Relaxed structures: amorphous Hf63Zr23Ti9Al5 oxide

A learned potential made each cell by melting and quenching, and DFT then relaxed it at 0 K.

A cell of the glass, with its volume free (Al2Hf21O67Ti3Zr8), relaxed in r2SCAN+rVV10:
101
Lattice="10.6207 0 0 0 10.6207 0 0 0 10.6207" pbc="T T T"
O 4.455 9.664 0.043
O 8.134 0.11 0.141
Hf 2.118 2.786 0.124
Hf 5.361 2.938 0.095
O 4.676 6.883 0.163
O 9.061 6.983 0.23
Ti 8.767 1.725 0.352
Hf 3.106 8.186 0.401
O 6.989 8.636 0.415
Ti 6.215 10.183 0.6
O 10.365 9.479 0.881
O 1.83 0.844 0.963
O 7.215 2.405 1.098
O 3.921 2.104 1.163
O 6.004 4.547 1.151
O 0.46 6.168 1.345
O 1.091 3.54 1.772
O 9.712 1.283 1.964
O 2.824 6.857 2.009
O 2.729 9.306 2.018
O 9.022 4.374 2.138
Zr 4.797 5.923 2.084
Zr 9.118 6.373 2.142
O 5.399 10.492 2.294
Hf 3.358 0.566 2.377
O 3.351 4.46 2.556
Zr 7.203 3.922 2.734
O 7.057 6.351 2.666
Hf 1.562 5.373 2.83
Hf 9.83 9.899 2.792
O 7.759 10.072 3.115
Hf 0.266 2.339 3.229
O 4.907 7.707 3.265
O 8.922 8.015 3.426
O 2.161 1.7 3.595
Hf 2.816 8.21 3.722
O 0.755 8.545 3.714
O 4.651 1.727 3.788
O 5.407 4.566 3.753
Hf 6.826 8.137 3.829
O 7.322 2.245 3.893
O 10.399 5.997 3.928
Hf 6.296 0.577 4.005
O 0.099 0.432 4.234
Hf 3.477 3.27 4.198
O 1.36 3.977 4.383
O 2.599 6.336 4.55
O 3.088 10.041 4.475
O 9.644 2.887 4.679
O 7.777 4.601 4.797
O 6.081 9.602 5.204
Zr 10.15 7.841 5.28
Al 7.964 2.867 5.496
Hf 10.129 4.653 5.46
Hf 5.958 5.111 5.62
O 6.571 7.097 5.569
Hf 1.795 0.455 5.658
O 3.968 4.466 5.803
O 8.621 9.023 5.945
O 2.898 2.115 5.999
O 7.994 1.249 6.28
O 6.22 3.158 6.328
O 9.162 6.299 6.341
O 1.034 6.968 6.419
O 0.483 9.422 6.397
Ti 2.386 5.622 6.462
O 8.811 3.77 6.968
O 0.804 4.451 6.97
Hf 6.661 8.733 7.038
O 0.232 1.528 7.052
Zr 9.483 10.602 7.086
O 5.06 0.996 7.345
O 2.651 10.075 7.271
Hf 4.104 2.882 7.402
O 3.274 6.982 7.392
O 5.964 5.655 7.758
Hf 8.083 5.703 7.895
Hf 1.637 8.341 7.895
Zr 6.868 1.654 8.013
O 3.098 4.567 7.976
O 5.057 8.914 8.118
O 7.637 10.203 8.148
Hf 10.384 3.125 8.376
O 7.809 7.614 8.389
O 5.726 3.257 8.785
O 10.543 7.674 8.842
Zr 4.022 10.542 8.79
O 3.157 1.916 9.018
Hf 4.171 5.855 9.048
O 10.165 10.159 8.973
O 8.558 2.255 9.13
O 9.332 4.936 9.19
O 1.043 4.175 9.646
O 2.256 6.848 9.656
O 2.081 9.502 9.696
O 5.823 0.939 9.864
Zr 8.803 8.782 9.876
O 0.242 1.808 10.036
Hf 0.251 6.048 9.994
O 3.786 4.302 10.39
Al 0.716 10.61 10.386

A cell of the glass, with its volume free (Al2Hf21O65Ti3Zr7), relaxed in r2SCAN+rVV10:
98
Lattice="10.5609 0 0 0 10.5609 0 0 0 10.5609" pbc="T T T"
Hf 2.709 4.52 0.195
O 5.855 0.749 0.564
O 6.739 3.16 0.583
Zr 6.195 9.281 0.573
O 10.011 8.825 0.725
O 10.39 5.917 0.813
O 8.062 10.446 0.932
O 4.188 3.185 0.957
O 9.248 2.317 1.331
Ti 3.644 7.496 1.26
O 3.511 0.644 1.37
O 4.148 5.758 1.393
Hf 5.949 4.751 1.69
O 1.368 1.477 1.804
O 7.91 5.488 1.828
O 7.247 8.1 1.842
Hf 7.229 1.699 1.854
O 1.884 7.785 1.85
Al 2.959 2.361 2.024
O 2.096 3.97 2.123
O 4.651 8.745 2.237
Hf 8.918 9.355 2.447
Hf 9.768 5.463 2.737
Hf 10.427 1.597 3.028
O 6.241 3.233 3.149
O 6.103 0.511 3.222
O 9.634 7.513 3.152
O 0.067 9.982 3.231
Hf 4.15 10.535 3.161
O 8.531 0.866 3.347
O 10.287 3.658 3.39
O 5.649 6.017 3.425
O 3.646 2.034 3.64
Zr 1.069 8.107 3.718
Hf 7.27 7.104 3.809
O 0.923 5.905 3.923
O 2.45 9.716 3.852
O 7.784 9.035 4.189
Hf 1.592 4.026 4.3
O 3.592 4.588 4.394
O 8.443 5.621 4.552
O 0.792 1.919 4.819
Hf 7.252 0.228 4.939
Hf 4.991 3.13 4.856
O 2.826 7.572 5.045
Zr 4.395 6.262 5.243
O 4.436 10.355 5.197
O 6.076 7.397 5.522
O 0.736 9.037 5.717
Ti 2.809 9.456 5.682
O 6.268 1.83 5.879
O 8.797 0.946 6.089
O 5.556 4.713 6.15
O 1.758 4.147 6.324
Hf 0.264 0.718 6.422
Ti 8.707 5.433 6.428
O 8.573 7.661 6.406
O 2.269 0.39 6.646
O 3.913 2.453 6.582
O 8.588 3.702 6.679
O 6.529 9.911 6.651
O 10.462 5.923 6.767
Hf 4.639 0.602 7.129
Hf 10.331 8.01 7.212
O 3.45 6.057 7.273
Al 1.617 5.611 7.389
Hf 6.869 8.114 7.376
O 3.855 9.19 7.364
Hf 7.66 2.102 7.507
O 0.495 2.044 7.878
O 7.569 5.946 7.948
O 10.032 9.872 7.89
Zr 2.357 2.893 7.968
O 1.46 7.32 8.143
Hf 5.533 5.135 8.191
O 5.366 7.168 8.261
O 6.047 1.037 8.455
O 6.519 3.427 8.524
Hf 3.441 7.773 8.665
O 1.596 4.65 8.871
O 3.521 1.22 8.972
O 8.636 1.356 9.116
O 4.07 3.974 9.151
O 9.601 7.493 9.191
O 7.267 8.944 9.351
O 9.144 4.195 9.562
Hf 9.126 9.917 9.729
Hf 5.343 2.338 9.874
O 2.081 9.097 9.9
Zr 10.124 2.505 10.058
Zr 8.355 5.832 10.103
O 0.158 0.521 10.246
O 1.751 2.656 10.162
O 6.334 5.576 10.275
O 2.623 6.562 10.29
Hf 0.731 7.517 10.443
O 4.554 8.313 10.352
Zr 2.147 0.49 10.465

A cell of the glass, with its volume free (Al2Hf21O67Ti3Zr8), relaxed in r2SCAN+rVV10:
101
Lattice="10.8026 0 0 0 10.8026 0 0 0 10.8026" pbc="T T T"
O 7.12 6.672 0.131
O 8.754 2.136 0.167
O 1.937 7.074 0.224
O 4.622 7.407 0.155
Zr 10.762 8.258 0.315
Hf 10.048 0.533 0.579
O 8.726 4.995 0.752
Ti 7.261 9.071 0.827
Zr 6.801 1.497 0.859
O 8.157 10.666 0.903
O 3.511 4.575 1.053
O 8.844 8.168 1.338
Hf 1.55 5.533 1.561
O 4.893 2.16 1.67
Zr 9.345 3.358 1.797
O 5.988 10.44 1.752
Zr 3.944 0.224 1.925
O 3.48 8.978 1.883
O 0.298 7.182 2.002
O 10.67 1.821 2.058
Hf 7.632 6.228 2.081
O 10.637 9.989 2.118
Hf 4.45 7.192 2.297
O 6.473 8.059 2.262
O 5.738 5.506 2.421
O 7.737 2.193 2.52
O 0.113 4.559 2.603
Hf 4.511 3.82 2.751
O 2.348 0.823 2.948
O 2.905 6.011 3.126
O 8.404 4.402 3.344
Hf 10.034 8.427 3.409
Hf 0.446 0.656 3.646
O 8.783 6.838 3.582
O 4.674 0.208 3.905
Zr 6.239 9.62 3.974
O 4.972 7.829 4.126
O 8.269 9.361 4.097
O 5.931 3.475 4.215
O 3.538 3.084 4.308
Hf 9.96 5.344 4.395
Hf 7.72 2.593 4.549
O 0.427 7.074 4.526
O 9.621 1.569 4.624
O 10.604 9.889 4.787
O 7.174 0.673 4.859
Ti 3.245 1.07 4.903
O 1.381 1.71 5.154
O 0.841 4.484 5.273
Hf 1.996 6.143 5.427
O 2.623 10.299 5.451
O 9.169 3.805 5.723
Hf 8.832 10.61 5.737
O 3.823 5.297 5.892
O 6.15 9.012 5.937
Hf 4.853 3.564 5.969
O 6.296 5.535 6.047
O 9.254 6.298 6.134
Hf 5.09 7.134 6.068
O 3.142 7.719 6.095
Hf 0.134 2.76 6.257
O 4.024 1.727 6.469
O 6.881 3.039 6.516
Zr 7.939 5.017 6.987
O 10.105 0.983 7.119
O 8.605 9.037 7.139
O 0.992 6.4 7.227
Hf 2.656 9.347 7.179
O 7.482 0.505 7.453
O 0.611 9.112 7.504
Zr 9.916 7.53 7.608
Hf 6.535 9.543 7.884
O 4.548 10.101 7.901
O 0.895 3.304 7.956
O 5.625 7.621 7.977
O 2.216 0.316 8.242
O 5.099 2.917 8.328
Zr 7.058 2.205 8.436
O 8.331 6.299 8.536
Hf 0.252 0.006 8.567
O 8.317 3.783 8.657
Hf 4.038 1.088 8.806
O 2.779 7.998 8.795
O 3.334 5.146 8.856
Hf 1.74 6.208 9.095
O 5.917 5.402 9.256
O 10.622 7.124 9.485
Al 1.312 3.019 9.632
O 6.048 0.938 9.699
Al 5.881 7.174 9.7
O 3.028 2.562 9.851
O 6.686 8.916 9.861
O 9.789 9.918 9.869
O 0.401 1.53 10.006
Hf 4.463 4.088 10.03
Ti 7.635 5.034 9.993
O 1.063 4.568 10.528
O 6.496 3.461 10.643
Hf 3.134 8.843 10.594
O 3.809 10.758 10.63
O 1.301 9.686 10.676

A cell of the glass, with its volume free (Hf22O66Ti3Zr8), relaxed in r2SCAN+rVV10:
99
Lattice="10.7101 0 0 0 10.7101 0 0 0 10.7101" pbc="T T T"
Zr 9.649 1.926 0.041
Hf 1.704 10.67 0.036
O 2.621 6.815 0.147
O 0.271 8.85 0.077
O 8.259 9.069 0.116
Hf 2.384 3.535 0.396
Hf 6.251 3.714 0.447
O 6.232 1.691 0.739
O 4.309 4.173 0.749
Hf 7.424 7.132 0.975
O 2.07 1.662 1.104
Hf 4.194 6.259 1.247
O 9.472 6.55 1.283
Ti 9.671 9.306 1.415
O 9.709 0.35 1.488
O 7.238 5.186 1.538
Zr 0.898 6.591 1.522
O 9.548 3.198 1.639
O 1.724 4.811 1.708
O 6.168 10.156 1.882
O 5.646 7.507 2.024
O 2.289 10.053 2.036
O 8.239 8.577 2.533
O 2.699 7.322 2.599
O 0.191 8.502 2.682
Hf 5.985 1.302 2.799
O 6.919 3.117 2.786
O 4.155 2.253 2.909
O 4.673 5.182 3.014
Hf 2.408 1.078 3.227
Ti 1.915 8.761 3.4
Hf 9.017 2.642 3.478
Hf 6.249 8.766 3.457
O 0.608 1.802 3.573
Hf 6.654 4.981 3.642
O 0.142 6.252 3.594
O 7.897 0.976 3.697
O 7.378 6.809 4.004
Zr 9.359 7.584 4.163
O 5.305 10.641 4.164
Hf 3.654 3.951 4.308
O 1.623 4.12 4.373
O 8.445 4.304 4.532
O 2.134 10.2 4.553
O 4.826 8.244 4.913
O 10.11 9.349 5.019
O 2.944 2.088 5.062
O 7.419 9.252 5.103
O 5.51 4.232 5.225
Hf 1.059 5.815 5.346
O 1.77 7.84 5.269
O 9.614 1.982 5.394
O 3.213 5.619 5.481
Zr 8.702 0.139 5.559
Hf 0.901 2.497 5.555
O 9.728 6.595 5.877
Hf 5.685 10.03 6.043
O 0.04 4.26 6.336
Hf 3.7 7.37 6.347
Hf 0.943 9.581 6.405
Hf 8.744 4.903 6.595
O 7.047 0.655 6.731
O 1.407 0.775 6.688
O 4.042 0.082 6.868
O 7.409 3.387 7.063
O 1.98 3.12 7.243
O 7.096 5.925 7.245
O 9.781 10.588 7.221
O 4.717 2.572 7.318
Hf 5.534 4.452 7.281
Ti 3.127 1.653 7.402
O 5.251 8.582 7.425
O 1.61 6.225 7.563
O 2.65 8.668 7.574
O 4.637 6.204 7.782
O 0.188 8.527 8.089
O 7.789 8.69 8.253
Zr 6.886 1.992 8.409
Hf 0.963 4.466 8.365
O 9.577 4.824 8.424
Hf 6.388 7.252 8.67
Zr 4.133 9.823 8.761
Zr 9.389 9.585 8.915
O 5.581 0.572 9.133
O 2.884 0.868 9.151
O 5.87 3.685 9.194
Hf 1.6 7.556 9.182
O 2.655 4.282 9.368
O 8.186 0.729 9.586
O 0.092 0.54 9.76
O 8.007 6.464 9.845
O 5.58 8.875 9.999
O 2.742 9.141 10.028
O 8.138 3.264 10.125
O 0.29 3.379 10.133
O 0.414 6.063 10.067
Zr 9.336 5.049 10.444
O 5.659 6.355 10.505
Hf 6.653 10.435 10.654

A cell of the glass, with its volume free (Al2Hf21O67Ti3Zr8), relaxed in r2SCAN+rVV10:
101
Lattice="10.8434 0 0 0 10.8434 0 0 0 10.8434" pbc="T T T"
O 7.328 9.254 0.017
O 0.221 4.38 0.099
O 6.244 0.771 0.191
Hf 1.205 9.076 0.686
Hf 9.912 2.978 0.885
O 3.869 5.359 0.961
O 6.836 6.179 1.023
O 1.298 2.193 1.41
O 4.936 9.445 1.518
O 4.32 1.84 1.586
Zr 2.965 3.528 1.611
O 2.692 7.823 1.562
Hf 0.127 5.931 1.677
Hf 6.645 10.348 1.704
O 9.288 4.72 1.918
O 10.728 7.931 2.092
Hf 5.405 5.564 2.28
O 1.695 4.944 2.393
O 1.721 10.184 2.425
O 8.488 10.178 2.495
O 9.974 1.883 2.624
Hf 3.682 8.908 2.911
O 6.646 1.142 3.013
O 4.572 3.885 3.006
Hf 1.047 1.032 3.21
O 4.895 7.222 3.269
Hf 9.63 8.811 3.493
Hf 4.788 1.895 3.567
O 2.411 2.607 3.641
O 8.262 7.371 3.688
O 3.822 0.092 3.93
Hf 8.58 1.085 3.9
Hf 8.62 5.2 3.87
O 6.634 5.562 3.928
O 10.676 5.674 3.869
O 6.148 9.284 4.028
O 10.368 10.733 4.021
Al 6.508 7.418 4.234
O 8.449 3.22 4.353
Zr 1.394 4.422 4.387
O 2.665 8.471 4.703
O 5.734 2.304 5.212
O 10.827 8.449 5.17
O 8.364 9.899 5.165
O 1.33 0.654 5.496
O 0.269 3.243 5.479
O 2.218 5.657 5.656
Hf 3.08 10.249 5.672
O 9.158 1.271 5.849
Ti 6.607 9.667 5.807
O 8.813 5.348 5.907
O 6.744 7.648 6.064
Hf 1.517 7.53 6.166
Zr 10.221 10.264 6.197
Hf 9.12 3.282 6.339
O 4.755 9.206 6.284
O 3.257 3.16 6.362
O 6.353 0.268 7.034
Hf 1.565 2.194 6.972
Zr 5.147 2.181 7.045
O 3.498 0.749 7.064
O 1.823 9.334 7.143
O 3.536 6.951 7.254
O 9.351 8.668 7.289
O 7.451 2.873 7.524
Zr 3.289 4.914 7.503
O 0.174 6.673 7.528
Hf 8.743 6.714 7.451
Hf 5.259 7.836 7.724
O 10.369 2.515 7.766
O 1.424 4.076 7.88
O 5.135 4.083 7.971
O 10.386 10.814 8.171
O 9.194 4.88 8.439
O 6.897 6.144 8.408
O 6.982 8.813 8.424
O 1.83 1.36 8.755
O 4.543 9.559 8.822
Hf 2.691 10.278 8.822
O 4.996 1.425 9.022
Ti 9.555 1.569 9.045
Hf 7.198 4.146 8.997
Zr 0.435 5.404 9.128
O 8.173 0.353 9.2
Zr 9.169 9.374 9.236
Hf 6.242 10.633 9.161
O 2.55 5.563 9.306
O 8.937 7.287 9.547
O 4.994 7.22 9.779
O 2.273 8.544 9.785
O 8.585 2.93 10.192
Zr 7.002 7.34 10.308
O 10.696 1.561 10.436
Al 1.691 1.621 10.535
O 3.113 2.817 10.522
O 6.013 3.656 10.603
Hf 3.182 6.896 10.601
Ti 4.999 2.2 10.702
O 10.362 9.601 10.738
O 0.866 6.784 10.809
O 2.213 10.788 10.753

A cell of the glass, with its volume free (Al2Hf21O67Ti3Zr8), relaxed in r2SCAN+rVV10:
101
Lattice="10.789 0 0 0 10.789 0 0 0 10.789" pbc="T T T"
O 2.288 9.182 0.127
O 10.564 9.577 0.063
O 7.55 9.552 0.327
Hf 6.751 3.513 0.425
O 10.153 3.708 0.396
O 6.771 5.501 0.397
O 2.574 3.064 0.486
O 9.321 6.652 0.585
O 4.952 9.795 0.706
Hf 0.721 2.259 1.064
Ti 10.655 5.599 1.058
O 4.087 7.201 1.123
O 4.951 4.084 1.172
O 1.288 0.354 1.438
Hf 3.277 10.692 1.45
O 6.551 0.756 1.745
O 6.621 7.638 1.664
Zr 0.758 8.95 1.721
O 0.945 6.949 1.924
Hf 5.358 6.018 2.016
O 7.41 3.295 2.269
Hf 3.486 3.423 2.428
Hf 6.68 9.515 2.356
O 3.76 1.404 2.613
O 10.185 1.931 2.585
O 1.502 3.243 2.724
O 2.553 9.288 2.777
Zr 8.253 1.501 2.865
O 10.45 5.171 3.036
O 3.626 5.311 3.013
O 8.461 10.26 3.055
O 10.355 8.514 3.26
O 4.957 9.984 3.464
O 6.557 5.605 3.697
Al 0.182 6.803 3.666
O 5.03 3.119 3.956
O 7.179 8.368 4.031
Hf 10.787 3.394 4.105
Al 3.702 8.834 4.053
O 4.604 7.333 4.211
Hf 4.952 1.095 4.291
O 8.833 2.984 4.433
O 6.935 1.454 4.505
Zr 6.956 3.803 4.526
O 1.686 7.034 4.675
Hf 9.007 9.005 4.738
Hf 3.328 5.739 4.969
O 9.725 6.983 5.04
O 2.553 3.918 5.167
Zr 6.479 6.969 5.356
O 3.409 1.114 5.495
O 0.623 2.014 5.583
O 8.84 0.054 5.677
O 10.772 4.688 5.699
O 3.113 9.26 5.661
O 0.172 9.445 5.769
O 7.896 5.171 6.002
O 5.084 5.378 6.05
O 5.68 10.786 6.282
O 7.84 8.274 6.396
Hf 2.4 2.497 6.55
Ti 9.695 5.78 6.464
Hf 1.552 8.167 6.485
Zr 7.389 1.081 6.628
O 6.675 2.973 6.564
Hf 10.614 0.468 6.667
O 2.773 6.372 6.922
O 5.225 7.918 6.862
Zr 3.807 10.541 7.248
O 0.214 6.909 7.469
O 1.704 0.722 7.598
O 9.232 1.711 7.668
O 3.988 1.781 7.83
Ti 6.769 4.393 7.826
O 6.827 6.171 7.946
Hf 4.635 6.263 7.96
Hf 6.709 8.76 7.996
O 2.4 9.133 8.201
O 2.283 3.708 8.288
O 10.255 4.511 8.287
O 10.471 10.118 8.349
O 7.324 10.728 8.479
Zr 1.343 5.545 8.556
O 5.07 4.328 8.667
O 4.999 9.942 8.904
O 8.352 8.368 9.125
Hf 9.59 2.931 9.308
O 7.702 3.734 9.283
O 3.193 6.587 9.327
O 5.753 7.584 9.524
Hf 1.373 10.49 9.542
Hf 3.692 2.743 9.56
Zr 9.062 10.338 9.786
O 0.169 1.463 9.947
O 3.048 0.781 10.181
O 5.515 2.128 10.274
Hf 3.937 8.196 10.294
Hf 6.205 0.261 10.4
O 0.993 5.646 10.441
O 8.212 1.384 10.5
Hf 7.567 7.327 10.716
